Relaxed structures from a DFT study of gaseous GaMe2(OPh); name: dimethyl(phenoxo)gallium

They can include metastable forms and fragments. An ion may have rearranged or come apart. Learned potentials proposed many of the starting structures.

The neutral form of GaMe2(OPh) (8 C, 1 Ga, 11 H and 1 O atoms, singlet), relaxed in ωB97X-D3(BJ):
21
pbc="F F F"
Ga 0.052 -1.985 0.439
C -0.889 -3.642 0.853
H -0.207 -4.491 1.009
H -1.496 -3.507 1.762
H -1.582 -3.89 0.034
C 1.94 -1.491 0.353
H 2.084 -0.628 -0.313
H 2.3 -1.203 1.354
H 2.56 -2.331 0.005
C -1.113 1.228 -1.41
C -0.746 2.548 -1.668
C -0.017 3.283 -0.729
C 0.338 2.68 0.479
C -0.029 1.36 0.748
C -0.754 0.619 -0.198
O -1.132 -0.661 0.045
H -1.685 0.647 -2.138
H -1.033 3.009 -2.619
H 0.268 4.318 -0.936
H 0.905 3.243 1.227
H 0.235 0.894 1.702

The cation of GaMe2(OPh) (8 C, 1 Ga, 11 H and 1 O atoms, charge +1, doublet), relaxed in ωB97X-D3(BJ):
21
pbc="F F F"
Ga 0.029 -2.259 -0.024
C 0.601 -3.332 1.468
H 0.242 -4.367 1.386
H 1.702 -3.338 1.512
H 0.23 -2.896 2.408
C -0.942 -2.166 -1.692
H -0.853 -3.115 -2.242
H -2.014 -1.999 -1.495
H -0.571 -1.348 -2.327
C -0.905 1.107 -0.021
C -1.227 2.435 -0.128
C -0.214 3.426 -0.028
C 1.138 3.068 0.181
C 1.489 1.745 0.29
C 0.472 0.717 0.191
O 0.826 -0.502 0.305
H -1.67 0.33 -0.093
H -2.265 2.74 -0.287
H -0.487 4.482 -0.114
H 1.9 3.849 0.256
H 2.52 1.423 0.454

The anion of GaMe2(OPh) (8 C, 1 Ga, 11 H and 1 O atoms, charge -1, doublet), relaxed in ωB97X-D3(BJ):
21
pbc="F F F"
Ga 0.654 -2.084 -0.027
C -0.53 -3.715 0.067
H 0.049 -4.618 0.328
H -1.305 -3.564 0.84
H -1.038 -3.899 -0.895
C 1.43 -1.53 1.76
H 2.115 -0.669 1.693
H 0.604 -1.255 2.442
H 1.983 -2.373 2.211
C -1.6 1.439 -0.692
C -1.444 2.817 -0.815
C -0.171 3.402 -0.828
C 0.944 2.563 -0.716
C 0.803 1.182 -0.59
C -0.479 0.574 -0.571
O -0.669 -0.72 -0.457
H -2.595 0.982 -0.681
H -2.335 3.45 -0.903
H -0.052 4.486 -0.925
H 1.952 2.994 -0.728
H 1.683 0.538 -0.513
